Relaxed structures from a DFT study of W on Al's site in InAl7N8 (Cm)

They can include metastable forms and reference structures, such as a clean host or a free molecule. Learned potentials proposed many of the starting structures, and made any amorphous part.

A periodic cell (Al27In4N32W, charge -1), relaxed in HSE06:
64
Lattice="-5.0701 6.3149 5.4776 5.0701 6.3149 -5.4776 -5.1002 6.3149 -5.4806" pbc="T T T"
Al -0.013 11.056 -8.217
N -0.707 9.479 -7.445
Al -2.596 9.505 -7.338
Al -2.52 12.637 -7.299
N -0.609 12.617 -7.274
Al -2.627 15.782 -7.306
N 1.884 6.326 -5.451
In -4.944 6.364 -5.461
In -0.062 9.41 -5.458
N 2.064 9.47 -5.484
N -3.232 9.683 -5.534
In -5.068 12.635 -5.476
N -2.968 12.664 -5.466
Al -0.015 12.619 -5.433
Al -5.097 15.805 -5.439
N -3.151 15.752 -5.446
N -0.774 7.726 -4.47
W -2.966 7.915 -4.52
Al 2.528 7.895 -4.53
N -5.766 10.956 -4.484
Al -2.506 11.107 -4.514
N -0.635 11.15 -4.462
Al -2.514 14.209 -4.515
N -5.729 14.328 -4.479
N -5.723 17.294 -4.488
N -5.778 8.081 -4.422
Al -5.081 11.011 -2.751
N -3.166 4.725 -2.714
Al 0.008 4.738 -2.713
N 1.92 4.775 -2.722
Al -5.12 7.894 -2.689
Al -0.057 7.858 -2.745
N 1.875 7.872 -2.717
N -3.16 11.036 -2.712
Al 0.001 11.074 -2.711
Al -5.072 14.231 -2.74
N -3.161 14.23 -2.717
N -3.231 7.953 -2.478
N -0.706 6.295 -1.94
N -5.81 9.481 -1.938
Al -7.52 12.591 -1.908
N -5.609 12.621 -1.899
N -0.698 12.621 -1.919
Al -2.509 3.157 -1.823
N -0.598 3.152 -1.826
Al -2.59 6.305 -1.785
Al -2.449 9.512 -1.777
N -0.546 9.476 -1.811
Al -2.601 12.638 -1.797
N -7.795 12.43 -0.117
Al -0.047 3.177 0.002
In -5.018 9.432 -0.016
N -2.924 9.501 0.045
Al -5.24 12.586 0.014
N -3.139 6.313 0.052
Al -2.54 4.715 0.942
Al -2.512 11.1 0.949
N -5.704 7.77 1.027
Al -2.504 7.907 0.958
Al -7.545 10.975 0.96
N -5.673 11.074 1.037
N -3.164 4.731 2.732
Al -5.067 7.864 2.787
N -3.142 7.881 2.766

A periodic cell (Al27In4N32W, charge -1, net moment 2 μB), relaxed in HSE06:
64
Lattice="-5.0701 6.3149 5.4776 5.0701 6.3149 -5.4776 -5.1002 6.3149 -5.4806" pbc="T T T"
Al -0.03 11.035 -8.205
Al -2.618 9.482 -7.395
N -0.723 9.475 -7.439
Al 2.521 9.462 -7.306
Al -2.524 12.612 -7.29
N -0.613 12.612 -7.286
Al -2.631 15.779 -7.287
N -3.396 9.732 -5.629
In -5.003 6.342 -5.463
N 1.91 6.299 -5.455
N 2.072 9.464 -5.468
In -5.062 12.602 -5.466
In -0.082 9.435 -5.431
N -2.959 12.62 -5.447
N -3.165 15.75 -5.437
Al -5.112 15.784 -5.435
W -2.72 8.26 -4.676
Al 2.476 7.872 -4.509
N -5.81 7.989 -4.451
N -5.816 10.957 -4.453
Al -2.475 11.061 -4.458
N -0.593 11.206 -4.452
Al -2.536 14.197 -4.519
N -5.74 14.303 -4.469
N -5.734 17.273 -4.477
N -0.607 7.688 -4.447
N 1.903 4.763 -2.76
N -3.192 4.704 -2.712
Al -0.016 4.74 -2.729
Al -5.133 7.893 -2.71
Al -0.027 7.853 -2.714
N 1.894 7.86 -2.681
Al -5.117 11.026 -2.727
N -3.207 11.066 -2.686
Al 0 11.072 -2.698
Al -5.102 14.217 -2.721
N -3.19 14.215 -2.713
N -3.239 7.862 -2.615
N -5.812 9.467 -1.951
N -0.708 6.287 -1.93
Al -2.471 9.451 -1.907
N -0.708 12.631 -1.924
N -0.642 3.148 -1.847
Al -2.6 6.292 -1.824
N -0.55 9.466 -1.806
Al -7.569 12.623 -1.817
N -5.658 12.623 -1.831
Al -2.604 12.634 -1.802
Al -0.208 3.172 0.008
Al -5.079 6.329 0.029
N -3.144 6.308 0.027
In -5.022 9.447 -0.025
N -2.923 9.47 -0.026
N -7.976 12.503 -0.01
Al -5.125 12.578 0.032
Al -2.515 7.888 0.925
Al -2.512 11.054 0.919
Al -2.585 4.734 0.967
N -5.726 7.787 1.006
Al -7.588 11.002 0.964
N -5.712 11.095 1.011
N -3.175 7.87 2.731
N -3.17 4.744 2.779
Al -5.096 7.868 2.755

A periodic cell (Al27In4N32W, charge -2, net moment 1 μB), relaxed in HSE06:
64
Lattice="-5.0701 6.3149 5.4776 5.0701 6.3149 -5.4776 -5.1002 6.3149 -5.4806" pbc="T T T"
Al -0.018 11.072 -8.245
N -0.719 9.486 -7.488
Al -2.601 9.505 -7.344
Al -2.51 12.644 -7.29
N -0.592 12.621 -7.272
Al -2.607 15.775 -7.307
In -0.108 9.471 -5.496
N 1.992 9.505 -5.51
N -3.154 9.638 -5.519
In -5.068 12.605 -5.466
N -2.965 12.66 -5.454
In -5.067 6.505 -5.388
Al -5.124 9.358 -5.419
Al -5.107 15.835 -5.444
N -3.151 15.778 -5.442
W -2.914 7.778 -4.623
Al 2.305 7.9 -4.51
N -5.751 10.914 -4.494
Al -2.506 11.101 -4.513
Al -2.515 14.216 -4.513
N -5.721 14.334 -4.505
N -5.758 17.308 -4.504
N -0.607 7.802 -4.42
N -6.085 8.111 -4.361
N -0.642 11.184 -4.445
Al -5.122 7.886 -2.785
Al -5.076 11.003 -2.763
Al -5.066 14.241 -2.764
N -3.167 4.725 -2.719
Al 0.011 4.725 -2.677
N 1.92 4.78 -2.714
Al -0.053 7.872 -2.688
N -3.163 11.024 -2.721
Al -0.012 11.086 -2.693
N -3.162 14.236 -2.721
N -3.188 7.94 -2.564
N 1.834 7.867 -2.629
N -5.592 12.628 -1.962
N -0.719 6.288 -1.928
N -5.787 9.479 -1.937
Al -7.505 12.602 -1.933
N -0.737 12.613 -1.909
N -0.591 3.135 -1.793
Al -2.507 3.156 -1.809
Al -2.598 6.309 -1.796
Al -2.462 9.497 -1.796
N -0.564 9.494 -1.797
Al -2.632 12.631 -1.79
N -7.463 12.475 -0.111
Al -5.078 6.316 0.047
N -3.129 6.313 0.049
In -5.019 9.43 -0.016
N -2.929 9.489 0.027
Al -5.36 12.594 0.024
N -3.261 12.612 0.011
Al -2.532 4.692 0.936
Al -2.497 7.907 0.943
Al -2.546 11.103 0.937
N -5.706 7.772 1.037
Al -7.535 10.982 0.972
N -5.664 11.041 1.083
N -3.165 4.734 2.742
N -3.142 7.88 2.747
Al -5.075 7.852 2.813

A periodic cell (Al27In4N32W, charge -2, net moment 3 μB), relaxed in HSE06:
64
Lattice="-5.0701 6.3149 5.4776 5.0701 6.3149 -5.4776 -5.1002 6.3149 -5.4806" pbc="T T T"
Al -0.035 11.068 -8.231
N -0.735 9.489 -7.466
Al -2.628 9.487 -7.306
Al -2.518 12.643 -7.277
N -0.605 12.633 -7.27
Al -2.627 15.806 -7.291
N 1.839 6.297 -5.462
In -0.089 9.453 -5.486
N 2.015 9.494 -5.494
N -3.242 9.645 -5.501
In -5.085 12.627 -5.461
In -5.02 6.474 -5.412
Al -5.161 9.424 -5.409
Al -0.027 12.623 -5.429
N -2.982 12.659 -5.447
Al -5.122 15.846 -5.445
N -3.168 15.778 -5.434
W -2.732 7.695 -4.685
Al 2.362 7.894 -4.505
N -5.784 10.943 -4.485
Al -2.546 11.076 -4.511
N -0.67 11.163 -4.457
Al -2.529 14.214 -4.512
N -5.734 14.352 -4.503
N -5.761 17.32 -4.492
N -0.541 7.754 -4.427
N -6.001 8.094 -4.376
Al -5.082 11.022 -2.764
Al -5.067 14.261 -2.768
N -3.183 4.719 -2.711
Al 0.019 4.727 -2.656
N 1.924 4.779 -2.696
Al -5.156 7.928 -2.736
Al -0.03 7.871 -2.686
N -3.177 11.034 -2.716
Al -0.036 11.088 -2.7
N -3.162 14.252 -2.718
N 1.863 7.879 -2.634
N -3.256 7.956 -2.573
Al -7.491 12.614 -1.952
N -5.564 12.648 -1.997
N -0.729 6.3 -1.927
N -5.813 9.511 -1.925
N -0.75 12.621 -1.912
N -0.596 3.134 -1.779
Al -2.51 3.163 -1.805
Al -2.622 6.332 -1.825
Al -2.491 9.488 -1.825
N -0.577 9.486 -1.807
Al -2.642 12.635 -1.794
N -7.311 12.385 -0.16
N -3.15 6.321 0.038
In -5.012 9.416 -0.013
N -2.925 9.497 0.017
Al -5.316 12.545 0.006
Al -2.558 4.713 0.936
Al -2.509 7.917 0.937
Al -2.548 11.098 0.947
N -5.722 7.766 1.032
Al -7.513 10.965 0.987
N -5.632 11.006 1.112
N -3.191 4.748 2.736
N -3.161 7.884 2.732
Al -5.089 7.852 2.801

A periodic cell (Al27In4N32W, net moment 1 μB), relaxed in HSE06:
64
Lattice="-5.0701 6.3149 5.4776 5.0701 6.3149 -5.4776 -5.1002 6.3149 -5.4806" pbc="T T T"
Al -0.036 11.036 -8.197
Al -2.625 9.497 -7.355
N -0.734 9.471 -7.424
Al -2.536 12.624 -7.292
N -0.623 12.611 -7.276
Al -2.642 15.79 -7.297
N 1.92 6.314 -5.458
In -0.035 9.433 -5.453
N 2.093 9.466 -5.476
N -3.282 9.617 -5.537
In -5.083 12.635 -5.479
N -2.982 12.64 -5.46
Al -0.033 12.625 -5.435
Al -5.107 15.794 -5.427
N -3.163 15.772 -5.442
N -0.676 7.703 -4.488
Al 2.534 7.886 -4.528
N -5.723 8.009 -4.467
N -5.783 10.958 -4.473
Al -2.519 11.071 -4.507
N -0.647 11.156 -4.467
Al -2.539 14.208 -4.521
N -5.748 14.321 -4.467
N -5.737 17.28 -4.468
W -2.765 8.027 -4.449
N -3.188 4.727 -2.717
Al -0.021 4.756 -2.731
N 1.894 4.77 -2.729
Al -5.183 7.896 -2.679
Al -0.032 7.874 -2.738
N 1.896 7.871 -2.713
Al -5.102 11.022 -2.74
N -3.186 11.038 -2.709
Al -0.011 11.073 -2.717
Al -5.096 14.227 -2.727
N -3.184 14.228 -2.717
N -3.273 7.923 -2.532
N -0.725 6.315 -1.949
N -5.826 9.481 -1.949
Al -7.548 12.61 -1.871
N -5.637 12.62 -1.855
N -0.708 12.632 -1.939
Al -2.525 3.156 -1.836
N -0.614 3.16 -1.843
Al -2.609 6.287 -1.777
Al -2.453 9.505 -1.81
N -0.545 9.475 -1.8
Al -2.603 12.637 -1.82
N -7.946 12.538 -0.063
Al -0.117 3.193 -0.004
N -3.156 6.312 0.05
In -5.04 9.448 -0.019
N -2.939 9.489 0.02
In -10.073 12.629 -0.009
Al -5.118 12.58 0.007
Al -7.579 11.016 0.949
Al -2.519 11.071 0.95
Al -2.556 4.728 0.959
N -5.729 7.78 1.01
Al -2.523 7.903 0.955
N -5.708 11.113 1.006
N -3.176 4.746 2.756
Al -5.09 7.873 2.756
N -3.168 7.879 2.765

A periodic cell (Al27In4N32W, charge +3), relaxed in DD-RSH-CAM:
64
Lattice="-5.0701 6.3149 5.4776 5.0701 6.3149 -5.4776 -5.1002 6.3149 -5.4806" pbc="T T T"
Al -0.038 11.037 -8.204
Al -2.601 9.476 -7.4
N -0.731 9.468 -7.433
Al -2.521 12.621 -7.298
N -0.594 12.629 -7.291
Al -2.621 15.795 -7.298
N -3 6.344 -5.45
In 0.053 9.547 -5.531
N 2.127 9.463 -5.463
In -5.088 12.634 -5.475
N -2.985 12.63 -5.476
N -3.169 15.792 -5.452
N 1.919 6.318 -5.448
N -3.148 9.445 -5.441
Al -0.038 12.646 -5.433
Al -5.117 15.778 -5.422
N -0.746 7.811 -4.469
W -2.59 7.895 -4.521
Al 2.533 7.892 -4.511
N -5.73 7.992 -4.469
N -5.752 10.946 -4.468
Al -2.515 11.14 -4.479
N -0.658 11.154 -4.464
Al -2.546 14.206 -4.525
N -5.757 14.313 -4.467
N -5.757 17.246 -4.46
N -3.19 4.709 -2.705
Al -0.02 4.761 -2.724
N 1.892 4.756 -2.71
Al -5.207 7.904 -2.702
N -3.178 7.902 -2.737
N 1.893 7.879 -2.713
Al -5.107 11.022 -2.729
N -3.188 11.036 -2.712
Al -0.006 11.073 -2.725
Al -5.099 14.227 -2.735
N -3.191 14.225 -2.719
Al 0.009 7.887 -2.635
N -0.721 6.324 -1.959
N -5.801 9.473 -1.953
N -0.718 12.63 -1.975
Al -7.57 12.629 -1.916
Al -2.5 3.133 -1.834
N -0.58 3.162 -1.819
Al -2.584 6.231 -1.766
N -0.58 9.481 -1.809
Al -2.47 9.562 -1.764
N -5.675 12.628 -1.811
Al -2.613 12.649 -1.839
Al -0.149 3.168 0.022
N -3.155 6.311 0.033
In -5.084 9.468 0.003
N -2.978 9.474 0.014
Al -5.064 12.566 -0.012
In -0.111 12.598 -0.024
Al -2.528 7.895 0.943
Al -2.528 4.739 0.968
N -5.743 7.789 1.013
Al -7.607 10.971 0.998
Al -2.542 11.041 0.967
N -5.75 11.18 1.006
Al -5.092 7.879 2.745
N -3.169 4.755 2.773
N -3.173 7.875 2.762

A periodic cell (Al27In4N32W, charge +2, net moment 1 μB), relaxed in DD-RSH-CAM:
64
Lattice="-5.0701 6.3149 5.4776 5.0701 6.3149 -5.4776 -5.1002 6.3149 -5.4806" pbc="T T T"
Al -0.04 11.036 -8.197
Al -2.615 9.486 -7.364
N -0.736 9.471 -7.428
Al -2.523 12.626 -7.297
N -0.6 12.628 -7.288
Al -2.625 15.791 -7.303
N -3.205 9.503 -5.452
In 0.03 9.497 -5.506
N 2.123 9.466 -5.467
In -5.091 12.635 -5.474
N -2.986 12.637 -5.474
N -3.168 15.784 -5.452
N 1.928 6.318 -5.449
Al -0.04 12.635 -5.431
Al -5.117 15.777 -5.427
N -0.705 7.777 -4.467
W -2.629 7.879 -4.528
Al 2.545 7.895 -4.516
N -5.709 7.994 -4.469
N -5.76 10.95 -4.466
Al -2.526 11.117 -4.5
N -0.661 11.147 -4.469
Al -2.546 14.206 -4.524
N -5.758 14.316 -4.464
N -5.753 17.249 -4.46
N -3.191 4.722 -2.709
Al -0.026 4.761 -2.725
N 1.889 4.762 -2.711
Al -5.173 7.907 -2.693
N -3.191 7.945 -2.674
Al -0.003 7.873 -2.672
N 1.897 7.877 -2.717
Al -5.103 11.024 -2.729
N -3.183 11.039 -2.712
Al -0.011 11.069 -2.728
Al -5.102 14.23 -2.73
N -3.191 14.229 -2.718
N -0.726 6.32 -1.952
N -5.806 9.475 -1.953
N -0.715 12.629 -1.971
Al -7.566 12.622 -1.91
Al -2.505 3.145 -1.832
N -0.59 3.162 -1.826
Al -2.597 6.267 -1.775
Al -2.473 9.542 -1.769
N -0.573 9.476 -1.81
N -5.663 12.627 -1.817
Al -2.611 12.646 -1.837
Al -0.111 3.18 0.018
N -3.158 6.315 0.037
In -5.078 9.465 0
N -2.972 9.481 0.023
N -8.041 12.605 -0.023
Al -5.071 12.586 0.007
In -0.069 12.597 -0.023
Al -2.534 4.737 0.96
N -5.741 7.785 1.012
Al -2.53 7.9 0.951
Al -7.608 10.982 0.982
Al -2.538 11.047 0.969
N -5.745 11.167 1.005
Al -5.092 7.879 2.747
N -3.172 4.751 2.762
N -3.172 7.879 2.768

A periodic cell (Al27In4N32W, charge +1, net moment 2 μB), relaxed in DD-RSH-CAM:
64
Lattice="-5.0701 6.3149 5.4776 5.0701 6.3149 -5.4776 -5.1002 6.3149 -5.4806" pbc="T T T"
Al -0.035 11.034 -8.198
Al -2.613 9.498 -7.36
N -0.73 9.471 -7.431
Al -2.526 12.63 -7.299
N -0.609 12.621 -7.284
Al -2.632 15.789 -7.302
N 1.933 6.318 -5.453
In 0.014 9.468 -5.488
N 2.124 9.465 -5.47
N -3.218 9.578 -5.502
In -5.092 12.637 -5.478
N -2.987 12.652 -5.473
Al -0.038 12.628 -5.432
Al -5.119 15.779 -5.428
N -3.17 15.778 -5.45
N -0.675 7.756 -4.477
W -2.701 7.941 -4.51
Al 2.562 7.891 -4.523
N -5.676 7.998 -4.472
N -5.766 10.954 -4.466
Al -2.53 11.117 -4.514
N -0.662 11.147 -4.472
Al -2.545 14.211 -4.522
N -5.759 14.316 -4.464
N -5.755 17.25 -4.459
N -3.187 4.725 -2.711
Al -0.023 4.76 -2.729
N 1.891 4.769 -2.721
Al -5.158 7.906 -2.679
Al -0.013 7.872 -2.713
N 1.905 7.876 -2.722
Al -5.104 11.024 -2.729
N -3.182 11.029 -2.715
Al -0.019 11.067 -2.729
Al -5.104 14.226 -2.727
N -3.191 14.228 -2.717
N -3.222 7.924 -2.591
N -0.72 6.317 -1.953
N -5.816 9.478 -1.952
N -0.722 12.628 -1.972
Al -7.568 12.611 -1.875
Al -2.509 3.151 -1.834
N -0.595 3.161 -1.832
Al -2.598 6.282 -1.774
Al -2.479 9.514 -1.768
N -0.574 9.472 -1.81
N -5.657 12.623 -1.826
Al -2.611 12.639 -1.832
Al -0.093 3.195 0.008
N -3.157 6.308 0.049
In -5.072 9.464 -0.005
N -2.968 9.481 0.034
N -8.042 12.556 -0.039
Al -5.092 12.601 0.019
In -0.015 12.588 -0.031
Al -2.538 4.732 0.963
N -5.737 7.783 1.011
Al -2.532 7.897 0.961
Al -7.601 11.005 0.963
Al -2.533 11.056 0.962
N -5.733 11.152 1.007
N -3.179 4.745 2.759
Al -5.092 7.876 2.75
N -3.171 7.878 2.775

A periodic cell (Al27In4N32W, net moment 3 μB), relaxed in DD-RSH-CAM:
64
Lattice="-5.0701 6.3149 5.4776 5.0701 6.3149 -5.4776 -5.1002 6.3149 -5.4806" pbc="T T T"
Al -0.041 11.032 -8.202
Al -2.639 9.489 -7.364
N -0.743 9.468 -7.432
Al -2.53 12.616 -7.285
N -0.622 12.609 -7.279
Al -2.635 15.792 -7.291
N -3.26 9.591 -5.561
N 1.934 6.313 -5.457
In 0.009 9.49 -5.487
N 2.115 9.465 -5.476
In -5.084 12.628 -5.479
N -2.982 12.627 -5.457
Al -0.045 12.63 -5.431
Al -5.117 15.787 -5.425
N -3.169 15.769 -5.44
N -0.572 7.739 -4.482
Al 2.543 7.888 -4.522
N -5.724 8.003 -4.466
N -5.775 10.95 -4.47
Al -2.543 11.036 -4.495
N -0.66 11.163 -4.465
Al -2.547 14.199 -4.523
N -5.756 14.313 -4.467
N -5.747 17.265 -4.464
W -2.546 8.071 -4.404
N -3.193 4.715 -2.714
Al -0.028 4.76 -2.738
N 1.887 4.77 -2.737
Al -5.173 7.899 -2.683
Al 0.008 7.882 -2.7
N 1.915 7.87 -2.703
Al -5.116 11.03 -2.73
N -3.212 11.062 -2.695
Al -0.018 11.068 -2.721
Al -5.11 14.223 -2.727
N -3.195 14.228 -2.716
N -3.273 7.888 -2.532
N -0.728 6.321 -1.957
N -0.719 12.632 -1.959
N -5.824 9.48 -1.95
Al -7.586 12.614 -1.852
Al -2.514 3.151 -1.84
N -0.607 3.161 -1.842
Al -2.619 6.274 -1.774
Al -2.484 9.494 -1.843
N -0.555 9.474 -1.796
N -5.669 12.626 -1.832
Al -2.608 12.64 -1.829
N -8.032 12.557 -0.05
Al -0.09 3.182 0.006
In -5.053 9.462 -0.014
N -2.949 9.485 0.009
In -10.133 12.623 -0.017
Al -5.083 12.584 0.004
N -3.161 6.302 0.053
Al -2.53 7.9 0.946
Al -7.61 11.032 0.942
Al -2.523 11.056 0.946
Al -2.543 4.728 0.963
N -5.739 7.788 1.006
N -5.732 11.144 0.999
Al -5.095 7.873 2.746
N -3.18 4.739 2.753
N -3.177 7.874 2.752

A periodic cell (Al27In4N32W, charge -1, net moment 4 μB), relaxed in DD-RSH-CAM:
64
Lattice="-5.0701 6.3149 5.4776 5.0701 6.3149 -5.4776 -5.1002 6.3149 -5.4806" pbc="T T T"
Al -0.032 11.036 -8.207
N -0.719 9.482 -7.455
Al -2.625 9.462 -7.318
Al -2.523 12.615 -7.295
N -0.615 12.612 -7.292
Al -2.632 15.79 -7.291
N -3.348 9.744 -5.58
N 1.947 6.298 -5.46
In -0.026 9.45 -5.483
N 2.105 9.465 -5.472
In -5.077 12.612 -5.469
N -2.977 12.66 -5.463
Al -0.038 12.625 -5.444
Al -5.127 15.777 -5.434
N -3.177 15.756 -5.439
W -2.557 8.085 -4.702
Al 2.525 7.885 -4.518
N -5.739 8.008 -4.469
Al -2.552 11.077 -4.503
N -0.659 11.163 -4.47
Al -2.546 14.207 -4.522
N -5.76 14.305 -4.466
N -5.748 17.254 -4.469
N -0.518 7.711 -4.449
N -5.814 10.963 -4.447
N -3.191 4.713 -2.708
Al -0.016 4.747 -2.731
N 1.897 4.762 -2.744
Al -5.116 7.906 -2.697
Al 0.003 7.855 -2.699
N 1.918 7.871 -2.696
Al -5.121 11.029 -2.726
N -3.208 11.047 -2.7
Al -0.018 11.061 -2.724
Al -5.11 14.223 -2.723
N -3.195 14.219 -2.713
N -3.251 7.885 -2.549
N -5.821 9.477 -1.954
N -0.722 12.624 -1.963
N -0.714 6.298 -1.938
Al -2.502 9.454 -1.851
Al -2.53 3.152 -1.832
N -0.628 3.151 -1.843
Al -2.611 6.306 -1.808
N -0.569 9.461 -1.81
Al -7.579 12.641 -1.818
N -5.659 12.623 -1.821
Al -2.61 12.626 -1.827
Al -0.13 3.21 0.013
N -3.165 6.298 0.043
In -5.045 9.453 -0.021
N -2.945 9.476 0.011
N -8.055 12.473 -0.032
In -10.151 12.617 -0.014
Al -5.076 12.583 0.025
Al -2.537 7.887 0.942
Al -2.574 4.735 0.969
N -5.741 7.782 1.002
Al -7.608 11.003 0.965
Al -2.521 11.044 0.951
N -5.728 11.124 1.004
Al -5.103 7.87 2.744
N -3.194 7.873 2.738
N -3.186 4.744 2.767

A periodic cell (Al27In4N32W, charge -2, net moment 5 μB), relaxed in DD-RSH-CAM:
64
Lattice="-5.0701 6.3149 5.4776 5.0701 6.3149 -5.4776 -5.1002 6.3149 -5.4806" pbc="T T T"
Al -0.022 11.051 -8.214
N -0.709 9.493 -7.473
Al -2.617 9.473 -7.314
Al -2.518 12.614 -7.28
N -0.611 12.614 -7.279
Al -2.624 15.792 -7.28
N -3.352 9.851 -5.628
In -5.014 6.407 -5.455
In -0.089 9.444 -5.469
N 2.05 9.473 -5.473
In -5.062 12.592 -5.456
Al -0.02 12.634 -5.439
N -2.963 12.671 -5.446
N -3.162 15.747 -5.427
Al -5.11 15.798 -5.431
W -2.589 8.077 -4.752
Al 2.443 7.888 -4.5
Al -2.529 11.067 -4.506
N -0.641 11.188 -4.455
Al -2.531 14.208 -4.512
N -5.738 14.31 -4.473
N -5.716 17.296 -4.486
N -0.458 7.686 -4.428
N -5.875 8.022 -4.417
N -5.809 10.946 -4.443
N 1.915 4.77 -2.759
N -3.179 4.71 -2.705
Al 0 4.74 -2.714
Al -5.124 7.915 -2.709
Al -0.001 7.851 -2.683
N 1.904 7.87 -2.653
Al -5.111 11.026 -2.727
N -3.198 11.057 -2.7
Al -0.009 11.07 -2.708
Al -5.1 14.228 -2.724
N -3.184 14.221 -2.707
N -3.266 7.887 -2.522
N -0.71 6.288 -1.921
N -5.812 9.487 -1.932
Al -2.49 9.452 -1.875
N -0.702 12.63 -1.934
N -0.626 3.143 -1.829
Al -2.528 3.152 -1.81
Al -2.608 6.312 -1.811
N -0.56 9.468 -1.802
Al -7.567 12.639 -1.831
N -5.645 12.624 -1.835
Al -2.592 12.628 -1.815
N -8.006 12.396 -0.073
Al -0.076 3.158 0.042
N -3.147 6.298 0.047
In -5.014 9.448 -0.014
N -2.915 9.486 0.002
Al -5.083 12.572 0.03
N -3.133 12.602 0.01
Al -2.514 7.894 0.932
Al -2.491 11.061 0.94
Al -2.569 4.717 0.965
N -5.723 7.787 1.014
Al -7.585 10.988 0.97
N -5.707 11.105 1.022
N -3.177 7.879 2.717
N -3.178 4.739 2.76
Al -5.086 7.872 2.763

A periodic cell (Al27In4N32W, charge -3), relaxed in DD-RSH-CAM:
64
Lattice="-5.0701 6.3149 5.4776 5.0701 6.3149 -5.4776 -5.1002 6.3149 -5.4806" pbc="T T T"
Al 0.003 11.078 -8.257
N -0.687 9.476 -7.549
Al -2.565 9.516 -7.381
N -0.574 12.616 -7.275
Al -2.481 12.651 -7.278
Al -2.588 15.772 -7.289
N -2.912 9.678 -5.561
In -0.186 9.518 -5.526
N 1.941 9.559 -5.545
In -5.045 12.552 -5.481
N -2.943 12.666 -5.433
Al -5.086 15.817 -5.442
N -3.134 15.811 -5.42
In -5.169 6.508 -5.349
Al -5.245 9.239 -5.301
W -3.077 7.939 -4.588
Al 2.012 7.855 -4.516
N -5.772 10.885 -4.493
Al -2.457 11.127 -4.506
Al -2.501 14.231 -4.51
N -5.694 14.297 -4.523
N -5.751 17.272 -4.506
N -0.086 7.785 -4.448
N -0.6 11.229 -4.419
Al -5.137 7.907 -2.917
Al -5.067 10.981 -2.78
Al -5.051 14.219 -2.776
N -3.156 4.74 -2.732
Al 0.009 4.715 -2.687
N 1.925 4.787 -2.733
N -3.149 11.011 -2.74
Al 0.015 11.095 -2.679
N -3.149 14.228 -2.72
Al -0.016 7.869 -2.643
N -3.155 7.933 -2.521
N 1.834 7.868 -2.493
N -5.779 9.466 -1.962
N -5.606 12.61 -1.965
N -0.713 6.277 -1.935
Al -7.506 12.616 -1.891
N -0.708 12.622 -1.908
N -0.587 3.134 -1.771
Al -2.511 3.17 -1.8
Al -2.589 6.312 -1.795
Al -2.455 9.488 -1.788
N -0.56 9.503 -1.793
Al -2.61 12.61 -1.808
N -3.263 12.491 -0.065
Al -5.055 6.339 0.04
In -5.01 9.434 -0.039
N -2.917 9.461 0.034
N -7.493 12.605 -0.05
Al -5.315 12.581 0.01
N -3.114 6.32 0.055
Al -2.553 4.684 0.934
Al -2.475 7.891 0.944
Al -2.534 11.078 0.922
N -5.694 7.79 1.039
Al -7.539 11.047 0.965
N -1.256 1.67 1.101
N -5.677 11.045 1.065
N -3.131 7.883 2.743
N -3.151 4.739 2.767
Al -5.065 7.867 2.818

A periodic cell (Al27In4N32W, charge -1), relaxed in DD-RSH-CAM:
64
Lattice="-5.0701 6.3149 5.4776 5.0701 6.3149 -5.4776 -5.1002 6.3149 -5.4806" pbc="T T T"
Al -0.013 11.052 -8.208
N -0.71 9.479 -7.445
Al -2.599 9.512 -7.337
Al -2.519 12.636 -7.296
N -0.61 12.614 -7.275
Al -2.624 15.78 -7.307
N -3.242 9.691 -5.55
In -4.984 6.341 -5.468
Al -0.087 6.287 -5.452
N 1.923 6.32 -5.454
In -0.065 9.41 -5.455
N 2.074 9.469 -5.483
In -5.066 12.63 -5.474
N -2.962 12.663 -5.462
Al -0.014 12.62 -5.433
Al -5.094 15.798 -5.433
N -3.146 15.753 -5.443
N -0.739 7.714 -4.474
W -2.977 7.93 -4.513
Al 2.544 7.9 -4.53
N -5.77 10.955 -4.473
Al -2.507 11.096 -4.522
N -0.639 11.153 -4.462
Al -2.514 14.208 -4.517
N -5.732 14.324 -4.472
N -5.727 17.278 -4.473
N -5.743 8.061 -4.443
Al -0.051 7.858 -2.754
N -3.164 4.728 -2.716
Al 0.001 4.747 -2.723
N 1.914 4.779 -2.729
Al -5.105 7.894 -2.69
N 1.888 7.872 -2.718
Al -5.084 11.011 -2.744
N -3.163 11.032 -2.712
Al 0 11.074 -2.715
Al -5.08 14.231 -2.732
N -3.167 14.227 -2.718
N -3.231 7.943 -2.461
N -0.704 6.3 -1.943
N -5.81 9.477 -1.948
Al -7.531 12.592 -1.887
N -5.618 12.621 -1.867
N -0.696 12.628 -1.935
Al -2.51 3.157 -1.825
N -0.602 3.156 -1.835
Al -2.587 6.31 -1.779
Al -2.447 9.497 -1.78
N -0.543 9.475 -1.808
Al -2.59 12.635 -1.812
N -7.921 12.438 -0.114
Al -0.04 3.19 0.001
In -5.024 9.444 -0.023
N -2.925 9.498 0.045
N -3.137 6.305 0.059
Al -2.539 4.713 0.949
Al -7.558 10.995 0.949
N -5.705 7.775 1.02
Al -2.506 7.904 0.96
N -5.688 11.104 1.019
Al -2.506 11.082 0.955
N -3.163 4.731 2.737
Al -5.07 7.871 2.774
N -3.145 7.882 2.771
